Relaxed structures from a DFT study of F on O's site in amorphous Ga-Zn oxide (Ga:Zn = 1:5)

They can include metastable forms and reference structures, such as a clean host or a free molecule. Learned potentials proposed many of the starting structures, and made any amorphous part.

A periodic cell (FGa12O77Zn60, charge +1), relaxed in r2SCAN:
150
Lattice="12.4306 0 0 0 12.4306 0 0 0 12.4306" pbc="T T T"
O 4.784 3.199 0.231
O 6.271 6.454 0.159
Zn 4.952 5.145 0.707
Ga 7.62 7.545 0.706
Zn 5.906 1.693 0.787
O 9.223 6.696 0.804
Zn 0.406 1.53 0.922
Zn 3.183 2.412 0.946
O 5.672 10.411 0.911
Zn 0.791 7.046 0.96
Ga 4.049 11.327 1.013
Zn 10.182 3.073 1.106
O 0.814 8.951 1.136
Zn 10.153 12.087 1.231
O 4.273 0.713 1.437
O 9.948 10.051 1.419
O 11.867 0.192 1.907
O 3.769 7.863 1.919
O 1.625 2.74 1.999
O 11.165 4.549 1.974
Zn 11.653 9.489 2.075
Zn 8.091 10.305 2.143
O 8.399 12.159 2.117
Zn 10.322 6.257 2.321
O 7.324 8.521 2.284
Zn 5.266 9.039 2.337
Zn 0.558 4.301 2.438
O 4.524 4.972 2.53
O 1.556 6.036 2.486
Zn 2.277 9.105 2.48
O 3.229 10.768 2.546
O 6.364 1.977 2.742
O 9.233 2.598 2.856
Ga 3.442 6.412 2.958
Ga 8.034 1.18 3.139
Zn 4.809 0.842 3.248
O 11.262 7.778 3.187
Zn 5.558 3.654 3.459
Ga 12.253 12.303 3.672
O 9.007 6.058 3.797
O 12.101 10.451 3.833
Zn 2.007 2.304 3.896
Zn 8.632 4.152 3.892
Zn 0.439 6.975 3.948
Zn 7.805 7.555 3.888
O 1.455 0.521 4.231
O 5.33 9.569 4.179
Zn 11.019 2.663 4.26
O 1.811 8.275 4.263
O 3.865 2.938 4.437
O 0.444 3.499 4.353
Zn 3.879 10.797 4.439
Zn 10.763 9.139 4.546
O 10.915 0.783 4.571
O 3.991 6.521 4.743
O 6.918 3.993 4.823
O 7.884 0.434 4.854
F 8.85 9.094 4.892
O 4.87 0.117 4.95
Zn 0.955 9.669 5.337
O 10.079 3.957 5.376
Zn 3.925 4.664 5.423
Zn 10.211 5.899 5.362
Zn 5.166 8.17 5.401
O 12.194 6.118 5.608
O 6.912 7.261 5.585
Zn 9.579 0.371 5.845
O 2.533 10.714 5.823
Ga 0.624 4.451 5.917
Ga 6.459 0.09 5.95
Zn 4.435 1.916 5.983
Zn 2.579 7.174 5.998
Zn 1.776 0.066 6.098
Zn 6.567 5.459 6.092
O 2.275 5.12 6.344
O 11.591 9.331 6.283
Zn 7.744 3.026 6.444
O 6.199 1.797 6.826
Zn 8.273 8.004 6.767
O 2.873 1.468 6.941
O 9.255 1.945 6.986
O 9.84 6.942 6.963
Zn 11.818 7.585 7.103
O 4.369 8.236 7.15
O 0.134 12.335 7.093
Zn 10.526 3.362 7.242
O 4.953 4.749 7.185
O 1.547 8.287 7.175
Zn 11.322 10.975 7.178
O 6.409 11.325 7.288
O 0.12 3.408 7.375
Zn 3.044 9.679 7.379
O 7.853 4.764 7.489
O 9.535 11.595 7.557
Zn 3.247 4.819 8.131
Zn 0.127 1.456 8.157
Zn 7.959 10.701 8.267
Zn 9.397 5.656 8.408
O 7.608 8.805 8.378
Zn 5.616 8.223 8.547
Zn 9.571 0.898 8.589
Ga 3.278 1.423 8.69
Zn 6.338 4.967 8.703
Zn 6.341 1.854 8.796
Zn 0.097 4.892 8.875
O 12.05 6.909 8.912
O 3.553 10.685 8.922
Zn 5.306 11.492 8.9
O 10.578 4.259 8.978
Zn 1.523 7.666 9.002
O 1.993 5.781 9.136
O 4.816 0.853 9.4
O 1.625 1.05 9.474
O 11.151 1.415 9.533
O 3.185 3.196 9.495
O 8.029 1.29 9.643
O 6.314 6.678 9.562
O 6.273 3.502 9.952
Zn 7.943 7.772 10.026
O 9.519 6.62 10.217
O 6.915 11.138 10.167
Ga 1.657 2.625 10.519
O 4.945 8.797 10.536
Ga 3.354 9.757 10.499
Zn 10.95 3.126 10.641
O 0.463 3.935 10.626
Ga 11.312 7.253 10.558
O 1.848 8.751 10.552
Zn 4.548 3.738 10.806
Ga 7.893 0.03 11.035
Zn 7.775 2.851 11.015
Zn 11.229 0.258 11.115
Zn 1.807 5.617 11.061
Zn 5.048 6.914 11.091
O 11.143 8.964 11.07
Zn 1.885 12.287 11.143
O 3.731 5.509 11.51
O 0.217 11.52 11.5
Zn 6.244 9.915 11.566
O 9.512 11.761 11.619
O 0.144 6.449 11.732
O 7.885 8.788 11.737
Zn 0.459 9.645 11.666
O 9.296 3.693 11.784
Zn 9.255 5.523 11.79
O 3.281 11.106 11.784
Zn 9.655 9.763 11.916
O 1.974 1.645 12.033
O 7.377 1.328 12.199
O 11.234 1.945 12.317

A periodic cell (FGa12O77Zn60, charge +1), relaxed in HSE06:
150
Lattice="12.4306 0 0 0 12.4306 0 0 0 12.4306" pbc="T T T"
O 4.774 3.198 0.239
O 6.274 6.451 0.166
Zn 4.941 5.146 0.711
Ga 7.614 7.547 0.709
Zn 5.906 1.703 0.785
O 9.204 6.686 0.806
Zn 0.401 1.523 0.924
Zn 3.179 2.378 0.944
O 5.657 10.404 0.903
Zn 0.802 7.059 0.95
Ga 4.044 11.319 1.005
Zn 10.182 3.091 1.097
O 0.813 8.959 1.133
Zn 10.148 12.082 1.238
O 4.282 0.698 1.43
O 9.955 10.049 1.419
O 11.865 0.186 1.914
O 3.766 7.863 1.926
O 1.624 2.736 1.996
O 11.173 4.558 1.967
Zn 11.663 9.495 2.089
O 8.402 12.154 2.137
Zn 8.119 10.293 2.169
Zn 10.314 6.26 2.316
O 7.323 8.517 2.284
Zn 5.262 9.048 2.34
Zn 0.566 4.304 2.435
O 4.536 4.988 2.538
O 1.559 6.041 2.48
Zn 2.28 9.107 2.477
O 3.237 10.768 2.543
O 6.372 1.974 2.739
O 9.231 2.599 2.853
Ga 3.441 6.415 2.961
Ga 8.043 1.182 3.142
Zn 4.85 0.813 3.231
O 11.259 7.782 3.188
Zn 5.552 3.647 3.462
Ga 12.25 12.305 3.676
O 9.012 6.056 3.796
O 12.098 10.458 3.842
Zn 2.001 2.308 3.893
Zn 8.636 4.152 3.895
Zn 0.436 6.98 3.938
Zn 7.808 7.548 3.886
O 1.444 0.529 4.237
O 5.324 9.561 4.184
Zn 11.022 2.663 4.263
O 1.805 8.276 4.263
O 3.865 2.952 4.445
O 0.445 3.508 4.351
Zn 3.881 10.793 4.442
O 10.918 0.784 4.576
Zn 10.769 9.147 4.554
O 3.98 6.522 4.742
O 6.92 3.994 4.819
O 4.886 0.114 4.942
O 7.881 0.441 4.856
F 8.851 9.11 4.87
Zn 0.96 9.664 5.349
O 10.081 3.956 5.376
Zn 3.914 4.672 5.435
Zn 10.214 5.894 5.359
Zn 5.17 8.158 5.403
O 12.196 6.118 5.602
O 6.917 7.256 5.581
Zn 9.575 0.378 5.845
O 2.535 10.718 5.825
Ga 0.618 4.454 5.914
Ga 6.463 0.098 5.955
Zn 4.431 1.897 5.965
Zn 2.571 7.176 5.997
Zn 1.77 0.065 6.101
Zn 6.575 5.454 6.093
O 2.263 5.123 6.347
O 11.593 9.332 6.291
Zn 7.739 3.027 6.446
O 6.196 1.798 6.827
Zn 8.27 8.004 6.762
O 2.881 1.464 6.944
O 9.254 1.948 6.987
O 9.834 6.941 6.955
Zn 11.811 7.581 7.099
O 0.134 12.326 7.101
Zn 10.526 3.362 7.243
O 4.949 4.766 7.188
O 4.378 8.242 7.151
O 1.553 8.298 7.176
Zn 11.326 10.964 7.211
O 6.412 11.342 7.294
O 0.116 3.41 7.366
Zn 3.055 9.683 7.376
O 7.852 4.764 7.493
O 9.538 11.593 7.559
Zn 3.233 4.809 8.127
Zn 0.127 1.444 8.164
Zn 7.954 10.704 8.266
Zn 9.404 5.661 8.408
O 7.614 8.807 8.374
Zn 9.562 0.899 8.585
Zn 5.617 8.221 8.555
Ga 3.276 1.433 8.688
Zn 6.337 4.967 8.703
Zn 6.336 1.854 8.802
Zn 0.094 4.889 8.876
O 12.044 6.911 8.909
O 3.566 10.675 8.928
Zn 5.306 11.502 8.908
O 10.58 4.264 8.973
Zn 1.513 7.666 8.996
O 1.988 5.784 9.131
O 4.808 0.86 9.396
O 1.631 1.057 9.471
O 11.144 1.417 9.527
O 3.183 3.195 9.503
O 8.025 1.28 9.645
O 6.321 6.679 9.564
O 6.275 3.504 9.953
Zn 7.946 7.778 10.026
O 9.525 6.626 10.219
O 6.913 11.141 10.177
Ga 1.659 2.619 10.52
O 1.848 8.758 10.541
O 4.939 8.791 10.54
Ga 3.355 9.753 10.499
Zn 10.954 3.124 10.639
O 0.471 3.928 10.623
Ga 11.317 7.256 10.554
Zn 4.552 3.732 10.813
Ga 7.893 0.027 11.037
Zn 7.777 2.838 11.014
Zn 1.809 5.61 11.048
Zn 11.223 0.264 11.114
Zn 5.061 6.908 11.097
O 11.14 8.963 11.058
Zn 1.881 12.284 11.138
O 3.735 5.506 11.508
O 0.213 11.523 11.483
Zn 6.242 9.907 11.565
O 9.508 11.763 11.62
O 0.15 6.456 11.726
O 7.886 8.785 11.741
Zn 0.457 9.648 11.652
O 9.294 3.699 11.774
Zn 9.243 5.528 11.783
O 3.273 11.098 11.782
Zn 9.661 9.764 11.918
O 1.969 1.64 12.028
O 7.368 1.32 12.193
O 11.233 1.945 12.321

A periodic cell (FGa12O77Zn60, charge -1), relaxed in r2SCAN:
150
Lattice="12.4306 0 0 0 12.4306 0 0 0 12.4306" pbc="T T T"
O 6.276 6.388 0.127
O 4.744 3.152 0.219
Zn 4.97 5.081 0.71
Ga 7.6 7.485 0.743
Zn 5.836 1.625 0.774
O 9.134 6.507 0.842
Zn 0.374 1.534 0.886
Zn 3.149 2.354 0.941
O 5.563 10.378 0.911
Ga 3.95 11.269 1.017
Zn 10.094 2.933 1.077
Zn 0.477 7.161 1.092
O 0.838 9.083 1.178
Zn 10.175 12.019 1.279
O 4.196 0.655 1.423
O 10.016 9.979 1.462
O 11.981 0.047 1.78
O 1.61 2.699 2
O 3.829 7.897 1.982
O 11.198 4.209 2.236
Zn 10.33 6.007 2.262
O 7.304 8.453 2.302
Zn 11.656 9.433 2.31
O 8.456 12.068 2.262
Zn 0.709 4.363 2.424
Zn 5.322 9.075 2.394
O 4.616 4.973 2.546
O 1.665 6.035 2.484
Zn 2.287 9.075 2.504
Zn 8.354 10.161 2.476
O 8.943 2.675 2.639
O 11.603 7.406 2.604
O 3.222 10.768 2.617
O 6.226 1.879 2.728
Ga 3.495 6.393 2.935
Ga 7.952 1.179 3.074
Zn 4.758 0.657 3.236
Zn 5.542 3.575 3.478
Ga 12.309 12.408 3.586
O 9.084 6.026 3.801
Zn 2.044 2.346 3.935
Zn 8.609 4.127 3.865
Zn 7.9 7.519 3.896
O 12.008 10.568 3.923
Zn 11.154 2.995 3.971
Zn 0.444 6.951 3.967
O 1.529 0.542 4.205
O 5.365 9.59 4.248
O 11.029 1.128 4.266
O 1.736 8.323 4.313
F 8.991 9.222 4.3
O 0.634 3.663 4.382
O 3.869 3.004 4.508
Zn 3.863 10.749 4.517
O 4.002 6.55 4.738
O 6.92 3.957 4.824
O 7.883 0.765 4.887
O 4.935 0.08 4.994
Zn 10.368 10.481 5.132
O 10.069 3.931 5.356
Zn 10.205 5.875 5.41
Zn 5.2 8.129 5.402
Zn 0.806 9.702 5.381
Zn 3.924 4.717 5.472
Zn 9.785 0.366 5.566
O 12.168 6.171 5.643
O 6.969 7.238 5.587
O 2.471 10.712 5.838
Ga 6.559 0.12 5.983
Zn 4.47 1.883 5.965
Ga 0.675 4.545 5.972
Zn 2.568 7.261 5.976
Zn 1.72 0.071 6.091
Zn 6.614 5.402 6.096
Zn 7.849 2.885 6.35
O 2.302 5.243 6.422
O 11.531 9.458 6.408
O 2.893 1.446 6.911
O 6.212 1.813 6.869
O 9.381 1.787 6.941
Zn 8.189 7.912 6.919
O 9.795 6.939 6.988
Zn 11.739 7.692 7.119
O 4.346 8.245 7.132
O 0.073 12.382 7.06
Zn 10.579 3.279 7.197
O 4.959 4.806 7.218
O 1.514 8.315 7.207
O 0.163 3.456 7.384
Zn 2.995 9.688 7.388
Zn 11.163 11.097 7.45
O 6.58 11.384 7.357
O 7.87 4.667 7.481
Zn 0.113 1.467 8.156
Zn 3.26 4.908 8.183
Zn 9.392 5.598 8.399
O 7.493 8.779 8.443
Zn 8.018 10.657 8.473
Zn 9.554 0.82 8.59
Zn 5.521 8.2 8.594
Ga 3.285 1.446 8.659
Zn 6.36 4.923 8.7
O 9.75 11.322 8.694
Zn 6.349 1.849 8.822
O 10.581 4.225 8.937
Zn 0.083 4.906 8.895
O 12.006 6.913 8.919
O 3.606 10.644 8.927
Zn 5.341 11.49 8.898
Zn 1.476 7.677 9.015
O 1.978 5.806 9.215
O 4.804 0.847 9.389
O 1.634 1.074 9.439
O 11.155 1.458 9.526
O 3.179 3.216 9.473
O 6.258 6.631 9.57
O 8.025 1.291 9.687
O 6.258 3.495 9.99
Zn 7.873 7.729 10.07
O 9.479 6.602 10.197
O 6.851 11.134 10.266
Ga 1.644 2.643 10.49
Ga 3.326 9.741 10.511
Zn 10.94 3.104 10.628
O 0.444 3.942 10.643
Ga 11.287 7.23 10.585
O 1.819 8.743 10.569
O 4.911 8.76 10.573
Zn 4.518 3.739 10.808
Zn 11.148 0.188 11.026
Ga 7.9 0.006 11.071
Zn 7.749 2.81 11.053
Zn 1.764 5.663 11.149
Zn 5.005 6.881 11.12
Zn 1.832 12.292 11.096
O 11.124 8.91 11.162
O 0.177 11.476 11.292
O 3.698 5.483 11.553
Zn 6.226 9.877 11.631
Zn 9.149 5.485 11.717
Zn 0.436 9.652 11.741
O 9.484 11.749 11.742
O 9.294 3.662 11.757
O 0.087 6.432 11.799
O 7.872 8.734 11.776
O 3.201 11.097 11.778
O 1.946 1.644 11.997
Zn 9.641 9.746 11.972
O 7.36 1.295 12.251
O 11.199 1.897 12.297

A periodic cell (FGa12O77Zn60, charge -1), relaxed in HSE06:
150
Lattice="12.4306 0 0 0 12.4306 0 0 0 12.4306" pbc="T T T"
O 6.278 6.384 0.134
O 4.733 3.153 0.226
Zn 4.955 5.086 0.714
Ga 7.596 7.485 0.743
Zn 5.839 1.64 0.772
O 9.117 6.497 0.844
Zn 0.369 1.524 0.891
Zn 3.148 2.32 0.939
O 5.561 10.371 0.907
Ga 3.957 11.263 1.009
Zn 10.092 2.954 1.07
Zn 0.48 7.17 1.087
O 0.837 9.087 1.174
Zn 10.162 12.013 1.291
O 4.211 0.643 1.417
O 10.007 9.978 1.469
O 11.969 0.044 1.79
O 1.614 2.692 1.999
O 3.822 7.891 1.986
O 11.2 4.216 2.233
Zn 10.326 6.014 2.259
O 7.298 8.447 2.297
Zn 11.658 9.438 2.308
O 8.444 12.072 2.278
Zn 0.713 4.354 2.421
Zn 5.314 9.074 2.393
O 1.665 6.03 2.48
Zn 2.288 9.078 2.499
Zn 8.353 10.159 2.491
O 8.937 2.684 2.631
O 4.616 4.984 2.551
O 11.603 7.407 2.592
O 3.235 10.767 2.609
O 6.234 1.886 2.721
Ga 3.488 6.394 2.94
Ga 7.96 1.19 3.078
Zn 4.799 0.642 3.222
Zn 5.537 3.576 3.48
Ga 12.297 12.406 3.592
O 9.086 6.029 3.797
Zn 2.035 2.344 3.935
Zn 8.611 4.131 3.868
Zn 7.894 7.512 3.889
O 12.012 10.566 3.924
Zn 11.16 3.002 3.973
Zn 0.443 6.954 3.952
O 1.512 0.545 4.213
O 5.355 9.577 4.248
O 11.025 1.138 4.255
O 1.733 8.32 4.311
F 8.971 9.218 4.312
O 0.637 3.67 4.381
O 3.869 3.006 4.513
Zn 3.864 10.746 4.516
O 3.991 6.546 4.738
O 6.92 3.964 4.819
O 7.873 0.79 4.888
O 4.952 0.075 4.984
Zn 10.373 10.479 5.144
O 10.07 3.937 5.354
Zn 10.207 5.877 5.405
Zn 5.2 8.117 5.405
Zn 0.81 9.7 5.385
Zn 3.912 4.718 5.48
Zn 9.783 0.377 5.563
O 12.17 6.171 5.632
O 6.97 7.232 5.584
O 2.476 10.713 5.839
Ga 6.565 0.13 5.985
Zn 4.465 1.862 5.951
Ga 0.667 4.548 5.968
Zn 2.56 7.26 5.975
Zn 1.717 0.068 6.095
Zn 6.619 5.397 6.1
Zn 7.84 2.883 6.35
O 2.29 5.24 6.423
O 11.539 9.454 6.42
O 2.9 1.441 6.917
O 6.205 1.813 6.871
O 9.378 1.797 6.948
Zn 8.194 7.921 6.902
O 9.79 6.935 6.983
Zn 11.732 7.686 7.116
O 4.358 8.249 7.135
O 0.081 12.375 7.078
Zn 10.575 3.285 7.197
O 4.954 4.818 7.22
O 1.527 8.32 7.211
O 0.157 3.462 7.375
Zn 3.005 9.688 7.385
O 6.584 11.399 7.358
O 7.868 4.671 7.487
Zn 11.184 11.079 7.482
Zn 0.115 1.459 8.168
Zn 3.243 4.894 8.178
Zn 9.397 5.604 8.401
O 7.506 8.78 8.433
Zn 8.018 10.662 8.469
Zn 9.555 0.82 8.589
Zn 5.531 8.202 8.598
Ga 3.284 1.453 8.661
Zn 6.355 4.923 8.698
O 9.75 11.325 8.7
Zn 6.347 1.847 8.826
O 10.584 4.232 8.934
Zn 0.08 4.904 8.898
O 12.001 6.918 8.919
O 3.621 10.633 8.931
Zn 5.345 11.499 8.903
Zn 1.467 7.675 9.011
O 1.972 5.807 9.212
O 4.798 0.853 9.384
O 1.642 1.08 9.442
O 11.153 1.461 9.528
O 3.178 3.213 9.481
O 6.268 6.633 9.569
O 8.023 1.281 9.686
O 6.26 3.497 9.989
Zn 7.881 7.737 10.065
O 9.485 6.605 10.202
O 6.851 11.135 10.273
Ga 1.647 2.637 10.494
Ga 3.332 9.737 10.51
Zn 10.946 3.104 10.629
O 0.454 3.936 10.643
Ga 11.29 7.235 10.583
O 1.823 8.75 10.558
O 4.909 8.755 10.576
Zn 4.524 3.732 10.814
Zn 11.147 0.192 11.032
Zn 7.754 2.797 11.045
Ga 7.903 0.003 11.069
Zn 1.766 5.661 11.138
Zn 5.022 6.876 11.122
Zn 1.835 12.288 11.095
O 11.122 8.909 11.162
O 0.179 11.482 11.29
O 3.704 5.481 11.547
Zn 6.227 9.869 11.628
O 9.292 3.667 11.745
Zn 9.142 5.489 11.717
Zn 0.438 9.655 11.727
O 9.48 11.752 11.748
O 0.087 6.437 11.793
O 7.873 8.728 11.778
O 3.203 11.089 11.777
O 1.94 1.638 11.995
Zn 9.644 9.747 11.979
O 7.35 1.288 12.238
O 11.199 1.903 12.303
